Relaxed surfaces of YPt8 (I4/mmm)

Miller indices refer to the conventional cell with roughly a = 8.5 Å, c = 4.0 Å. A slab's termination, or an adsorbate's site, needn't be the most stable one. Unless it was free, the lattice is the bulk crystal's, which may come from another functional.

A (301) slab (40 Pt and 5 Y atoms), relaxed in r2SCAN:
45
Lattice="8.5185 0 0 4.2593 7.3613 0 0 0 24.5966" pbc="T T F"
Y 4.259 0.822 7.389
Pt 2.782 3.298 7.641
Pt 5.736 3.298 7.641
Pt 4.259 5.745 7.644
Pt 7.069 5.685 7.735
Pt 9.968 5.685 7.735
Pt 1.38 0.805 7.806
Pt 7.138 0.805 7.806
Pt 8.519 3.331 7.784
Pt 2.861 1.623 9.946
Pt 5.657 1.623 9.946
Y 4.259 4.1 9.908
Pt 5.725 6.54 10.017
Pt 11.312 6.54 10.017
Pt 8.519 6.573 9.95
Pt 8.519 1.707 10.063
Pt 7.113 4.095 10.086
Pt 9.924 4.095 10.086
Pt 4.259 2.423 12.245
Y 0 0 12.298
Pt 2.865 0 12.298
Pt 5.653 0 12.298
Pt 1.434 2.455 12.3
Pt 7.084 2.455 12.3
Pt 5.693 4.906 12.297
Pt 11.344 4.906 12.297
Pt 8.519 4.939 12.351
Pt 2.854 3.266 14.511
Pt 5.665 3.266 14.511
Pt 4.259 5.654 14.534
Pt 1.465 0.822 14.579
Pt 4.259 0.788 14.646
Pt 7.053 0.822 14.579
Y 8.519 3.262 14.689
Pt 7.121 5.738 14.65
Pt 9.916 5.738 14.65
Pt 4.259 4.03 16.812
Pt 5.639 6.556 16.791
Pt 11.398 6.556 16.791
Pt 2.81 1.676 16.861
Pt 5.709 1.676 16.861
Pt 8.519 1.616 16.953
Pt 7.042 4.063 16.955
Pt 9.995 4.063 16.955
Y 8.519 6.539 17.208

A (411) slab (96 Pt and 12 Y atoms), relaxed in r2SCAN:
108
Lattice="8.5047 0 0 2.881 18.6023 0 0 0 26.3415" pbc="T T F"
Y 1.479 2.684 7.69
Pt 7.022 2.18 7.998
Pt 4.353 2.328 8.042
Pt 2.84 0.116 8.29
Pt 8.407 18.571 8.334
Pt 0.171 0.173 8.417
Pt 1.521 9.621 8.623
Pt 4.267 9.61 8.601
Pt 6.96 9.573 8.612
Pt 5.583 7.269 8.729
Pt 2.794 7.229 8.791
Pt 4.267 16.408 8.791
Pt 7.029 16.366 8.757
Pt 8.521 7.399 8.992
Pt 10.039 16.527 8.952
Y 7.033 4.907 9.083
Y 8.543 14.052 9.102
Pt 4.155 4.891 9.242
Pt 1.389 5.03 9.432
Pt 5.646 14.099 9.515
Pt 2.918 14.154 9.544
Pt 8.536 2.662 10.141
Pt 4.236 11.874 10.131
Pt 9.963 11.872 10.076
Pt 2.804 2.708 10.189
Pt 7.113 11.84 10.152
Pt 5.675 2.709 10.319
Pt 1.518 0.341 10.723
Pt 7.029 0.282 10.662
Pt 4.277 0.271 10.764
Pt 2.849 9.611 10.933
Pt 8.495 9.559 10.863
Pt 5.68 9.587 10.955
Y 4.243 7.148 11.185
Pt 8.537 16.346 11.189
Y 5.702 16.431 11.216
Pt 7.082 7.109 11.287
Pt 2.884 16.341 11.294
Pt 1.409 7.141 11.383
Pt 5.659 4.82 11.914
Pt 8.486 4.784 11.892
Pt 7.131 14.014 11.863
Pt 9.929 13.998 11.865
Pt 2.84 4.789 11.986
Pt 4.293 14.021 12.053
Pt 4.243 2.428 12.642
Pt 7.084 2.425 12.592
Pt 1.431 2.454 12.595
Pt 8.54 11.7 12.589
Pt 2.856 11.736 12.709
Pt 5.656 11.745 12.676
Y 2.893 18.599 13.035
Pt 2.854 0.018 13.12
Pt 8.556 18.592 13.083
Pt 7.091 9.283 13.221
Pt 4.27 9.311 13.259
Y 9.934 9.305 13.307
Pt 9.97 16.168 13.632
Pt 8.514 6.848 13.746
Pt 2.861 6.876 13.75
Pt 5.702 6.873 13.699
Pt 7.17 16.158 13.665
Pt 4.286 16.203 13.752
Pt 8.533 13.882 14.288
Pt 1.459 4.517 14.45
Pt 4.286 4.481 14.428
Pt 7.105 4.512 14.355
Pt 2.897 13.905 14.477
Pt 5.695 13.889 14.479
Pt 8.536 2.16 14.958
Pt 9.942 11.563 15.048
Pt 2.863 2.193 15.055
Y 7.124 11.473 15.125
Y 5.702 2.153 15.156
Pt 4.29 11.558 15.153
Pt 7.146 18.317 15.387
Pt 9.977 18.292 15.409
Pt 4.331 18.345 15.479
Pt 5.668 9.03 15.577
Pt 8.427 8.96 15.619
Pt 2.916 9.019 15.68
Pt 4.271 6.593 16.023
Pt 1.409 6.639 16.2
Pt 7.141 6.593 16.152
Pt 8.59 16.029 16.21
Pt 5.713 16.064 16.189
Pt 2.863 16.032 16.265
Pt 9.908 13.749 16.798
Pt 7.181 13.804 16.827
Pt 8.556 4.271 16.91
Pt 5.79 4.41 17.099
Y 4.283 13.851 17.24
Pt 1.424 1.902 17.349
Y 2.912 4.394 17.259
Pt 2.787 11.376 17.39
Pt 4.362 2.032 17.612
Pt 7.151 2.073 17.551
Pt 5.797 11.538 17.585
Pt 8.56 11.495 17.551
Pt 5.867 18.331 17.73
Pt 8.559 18.293 17.741
Pt 11.306 18.282 17.718
Pt 9.774 9.128 17.925
Pt 4.419 9.333 18.008
Pt 7.105 9.185 18.051
Pt 5.592 6.973 18.3
Pt 2.923 7.121 18.343
Y 8.467 6.617 18.651

A (211) slab (32 Pt and 4 Y atoms), relaxed in r2SCAN:
36
Lattice="6.3473 0 0 -1.8931 8.2913 0 0 0 25.4263" pbc="T T F"
Pt 1.812 1.952 7.881
Pt 0.577 7.268 7.869
Pt 1.061 4.606 7.963
Y 4.318 8.251 8.287
Pt 5.543 2.738 8.441
Pt 5.012 5.483 8.634
Pt 3.771 0.82 9.359
Pt 3.182 3.694 9.456
Pt 2.593 6.381 9.546
Pt 1.306 1.717 10.443
Pt -0.023 7.286 10.472
Pt 0.711 4.54 10.564
Y 5.091 2.608 11.228
Pt 3.789 8.136 11.28
Pt 4.454 5.391 11.37
Pt 3.205 0.692 12.275
Pt 2.559 3.473 12.266
Pt 1.915 6.289 12.344
Pt 0.646 1.542 13.083
Pt 0.002 4.357 13.16
Pt -0.644 7.139 13.152
Pt 4.454 2.44 14.056
Pt 3.227 7.986 14.147
Y 3.818 5.222 14.199
Pt 1.85 3.291 14.862
Pt 2.584 0.545 14.954
Pt 1.255 6.114 14.984
Pt -0.032 1.449 15.88
Pt -0.621 4.137 15.97
Pt -1.21 7.01 16.067
Pt 3.896 2.348 16.792
Pt 3.365 5.093 16.985
Y 2.697 7.871 17.139
Pt 1.5 3.225 17.463
Pt 0.749 5.878 17.546
Pt 1.984 0.563 17.557

A (411) slab (48 Pt and 6 Y atoms), relaxed in r2SCAN:
54
Lattice="8.5047 0 0 1.4405 9.3012 0 0 0 25.7469" pbc="T T F"
Pt 5.633 4.924 7.789
Pt 8.391 5.113 7.779
Pt 2.948 5.109 7.913
Y 1.389 2.746 8.067
Pt 7.013 2.639 8.356
Pt 4.261 2.655 8.375
Pt 2.786 0.363 9.011
Pt 5.586 0.392 9.002
Pt 8.492 0.431 9.083
Pt 5.635 7.336 9.099
Pt 2.744 7.406 9.316
Pt 8.454 7.42 9.52
Pt 1.405 5.031 10.123
Y 7.057 4.974 10.126
Pt 4.225 4.803 10.185
Pt 2.775 2.538 10.748
Pt 8.539 2.61 10.743
Pt 5.679 2.544 10.873
Pt 1.402 0.243 11.442
Pt 4.255 0.197 11.397
Pt 7.06 0.233 11.443
Y 4.269 7.13 11.731
Pt 7.109 7.164 11.945
Pt 1.412 7.191 11.959
Pt 2.821 4.742 12.534
Pt 8.538 4.776 12.533
Pt 5.643 4.748 12.567
Pt 1.445 2.399 13.213
Pt 4.233 2.365 13.214
Pt 7.128 2.393 13.18
Pt 4.295 9.251 13.788
Pt 7.102 9.278 13.802
Y 8.502 0.011 14.016
Pt 2.864 6.898 14.305
Pt 5.71 6.908 14.304
Pt 8.516 6.944 14.35
Pt 7.092 4.597 14.874
Pt 4.232 4.531 15.004
Pt 1.491 4.603 14.998
Pt 2.861 2.11 15.624
Y 5.713 2.167 15.621
Pt 8.546 2.339 15.562
Pt 5.758 9.022 16.227
Pt 2.963 9.036 16.431
Pt 8.577 9.106 16.648
Pt 4.279 6.71 16.664
Pt 7.185 6.749 16.745
Pt 1.48 6.778 16.736
Pt 5.758 4.502 17.391
Pt 8.509 4.486 17.372
Y 2.877 4.395 17.68
Pt 1.318 2.032 17.834
Pt 4.38 2.028 17.968
Pt 7.138 2.217 17.958

A (310) slab (64 Pt and 8 Y atoms), relaxed in r2SCAN:
72
Lattice="8.0053 0 0 2.0013 13.469 0 0 0 26.099" pbc="T T F"
Pt 0.668 0.841 7.509
Pt 3.329 0.863 7.51
Pt 5.99 0.791 7.736
Y 6.073 5.206 7.798
Pt 8.02 11.805 8.441
Pt 4.018 12.216 8.474
Pt 4.663 2.862 8.725
Pt 7.355 2.807 8.77
Pt 5.991 7.85 8.84
Pt 2.043 7.784 8.856
Pt 1.995 2.289 9.309
Pt 2.111 10.609 9.444
Pt 4.004 6.094 9.463
Pt 8.026 6.209 9.539
Pt 5.925 10.619 9.455
Y 4.091 0.081 10.04
Y 7.937 0.062 10.042
Pt 8.028 9.034 10.144
Pt 4.009 8.956 10.272
Pt 1.988 4.616 10.441
Pt 6.026 4.445 10.458
Pt 4.01 11.719 11.16
Pt 8.014 11.662 11.163
Pt 3.957 2.701 11.307
Pt 5.959 7.048 11.327
Pt 8.047 2.672 11.361
Pt 2.061 7.123 11.354
Pt 2.006 0.906 12.042
Pt 6.015 0.936 12.079
Pt 2.035 9.885 12.09
Pt 5.987 9.901 12.087
Pt 4.008 5.289 12.262
Pt 8.004 5.285 12.253
Y 7.987 8.089 12.938
Pt 1.999 12.642 12.888
Pt 6.026 12.665 12.908
Pt 5.994 3.496 13.133
Y 4.033 8.072 13.104
Pt 2.016 3.519 13.153
Pt 4.016 10.875 13.789
Pt 8.012 10.872 13.779
Pt 4.004 1.756 13.962
Pt 8.013 1.785 14
Pt 1.98 6.276 13.951
Pt 6.033 6.26 13.955
Pt 1.972 0.02 14.68
Pt 1.954 9.037 14.687
Pt 6.061 9.113 14.715
Pt 8.063 13.459 14.735
Pt 8.011 4.442 14.882
Pt 4.006 4.499 14.878
Pt 2.027 11.544 15.6
Pt 5.994 11.716 15.583
Pt 8.011 7.205 15.77
Pt 3.993 7.126 15.897
Y 2.082 2.63 15.999
Y 5.928 2.611 16.002
Pt 3.994 9.951 16.502
Pt 6.095 5.541 16.587
Pt 1.903 5.552 16.598
Pt 8.016 10.067 16.578
Pt 8.023 0.403 16.733
Pt 6.03 8.311 17.201
Pt 1.972 8.377 17.185
Pt 7.357 13.299 17.317
Pt 4.665 13.354 17.271
Pt 8.002 3.945 17.567
Pt 4 4.355 17.601
Y 5.947 10.955 18.243
Pt 4.028 1.9 18.305
Pt 6.69 1.829 18.532
Pt 1.346 1.851 18.533

A (100) slab (24 Pt and 3 Y atoms), relaxed in r2SCAN with the first 9 atoms held:
27
Lattice="4.0026 0 0 0 8.5185 0 0 0 26.6706" pbc="T T F"
Pt 2.001 1.44 11.942
Pt 2.001 4.259 11.909
Pt 2.001 7.079 11.942
Pt 0 2.819 13.321
Pt 0 5.699 13.321
Pt 0 0 13.354
Pt 2.001 1.407 14.761
Y 2.001 4.259 14.761
Pt 2.001 7.111 14.761
Pt 0 0.98 7.561
Pt 0 3.571 7.954
Pt 2.001 7.888 8.04
Pt 0 6.267 8.067
Pt 2.001 1.964 9.065
Pt 2.001 4.792 9.096
Y 0 8.513 10.255
Pt 0 2.895 10.628
Pt 0 5.73 10.679
Pt 0 2.792 16.111
Pt 0 5.733 16.118
Pt 0 0 16.236
Pt 2.001 1.406 17.689
Pt 2.001 4.267 17.692
Pt 2.001 7.116 17.692
Pt 0 2.858 18.761
Pt 0 5.667 18.776
Y 0 0.002 19.108

A (101) slab (24 Pt and 3 Y atoms), relaxed in r2SCAN with the first 9 atoms held:
27
Lattice="6.3473 0 0 0.631 6.3158 0 0 0 24.969" pbc="T T F"
Pt 1.914 1.732 11.287
Pt 6.347 3.803 11.273
Pt 4.415 5.938 11.273
Pt 5.716 1.371 12.497
Pt 3.802 3.441 12.483
Pt 1.932 5.552 12.497
Pt 3.171 0.972 13.696
Pt 1.283 3.059 13.696
Y 5.716 5.174 13.696
Pt 4.807 0.537 7.866
Pt 1.013 4.73 7.866
Pt 2.917 2.64 8.036
Pt 2.264 0.114 8.267
Pt 0.339 2.242 8.267
Pt 4.853 4.393 8.794
Y 0.036 0.033 10.088
Pt 4.419 2.081 10.178
Pt 2.51 4.191 10.178
Pt 0.639 0.579 14.79
Pt 5.072 2.687 14.9
Pt 3.178 4.78 14.9
Pt 2.633 2.383 16.11
Pt 4.565 0.286 16.313
Pt 0.738 4.514 16.313
Pt 6.523 1.981 17.039
Pt 2.62 6.294 17.039
Y 4.48 4.055 17.396
